Orthorhombic BeCu2GeS4 from first principles

This crystal was built from BeAg2GeS4 (I-4; itself a constructed crystal) by replacing Ag by Cu, then rearranging the Be and Cu atoms into a pattern of space group Ama2.

HSE06: hybrid DFT (VASP), gave the structure
r2SCAN: meta-GGA DFT (VASP), relaxed for itself
SevenNet-0: machine-learned potential, relaxed for itself

Computing times, on virtual CPUs of a shared Intel Xeon server
Method | k-points | One run
HSE06 (VASP) | 2×2×2 | not given
r2SCAN (VASP) | 5×5×4 | not given
r2SCAN+D3(BJ) (GPAW) | 5×5×4 | 12 min on 8 CPUs
TM (VASP) | 5×5×4 | not given
B3PW91 (VASP) | 3×3×2 | not given
SevenNet-0 | n/a | under 1 s on 1 CPU
One run is the wall time to compute the 16-atom cell from scratch, at fixed geometry with those k-points, plus any analysis of its bands, orbitals and charges, which differs between methods. Semilocal runs correct the energies, forces and stresses of HSE06 (VASP) for a coarse k-mesh, and a single run's time leaves them out.

The formation energy's elemental references include the S8 molecule. Optical values are for the mean permittivity over polarisations, from direct transitions, broadened by 0.1 eV or more, and lack excitons, local fields and phonons. They have a k-mesh of their own (8×8×6), which can leave them a few per cent off. For HSE06 they come from its own bands, often on a coarser mesh. The onset of absorption is not the band gap. In tests on known crystals, it was typically 23% too low in PBEsol and 8% too low in r2SCAN, but 9% too high with the hybrid HSE06. The HSE06 k-mesh is coarse, which can put its gap about 0.1 eV off.

Property | Method and value
Band gap (eV) | HSE06 gives 1.69, r2SCAN gives 0.69
Formation energy (eV/atom) | HSE06 gives −0.592, r2SCAN gives −0.602, SevenNet-0 gives −0.502
Volume per atom (Å³) | HSE06 gives 17.43, r2SCAN gives 17.26, SevenNet-0 gives 17.68
Onset of strong absorption (10 per μm), in eV | HSE06 gives 3.33, r2SCAN gives 2.15

In HSE06 the gap is indirect; the valence edge is mainly Cu d and S p.

At 0 K, SevenNet-0 finds no imaginary vibration in a supercell of 64 atoms. In HSE06 another ordering, of space group C2, lies 38 meV/atom lower.

The crystal is orthorhombic (Ama2). Its primitive cell in fractional coordinates:
a, b, c = 6.293, 6.293, 7.404 Å; α, β, γ = 90°, 90°, 72.08°
Be 0.5029 0.5029 0
Be 0.5029 0.5029 0.5
Cu 0.0031 0.0031 0.5
Cu 0.0031 0.0031 0
Cu 0.0045 0.4918 0.25
Cu 0.4918 0.0045 0.75
S 0.382 0.8553 0.0071
S 0.8553 0.382 0.5071
S 0.8819 0.8736 0.25
S 0.3663 0.3958 0.75
S 0.382 0.8553 0.4929
S 0.8553 0.382 0.9929
S 0.3958 0.3663 0.25
S 0.8736 0.8819 0.75
Ge 0.521 0.9787 0.25
Ge 0.9787 0.521 0.75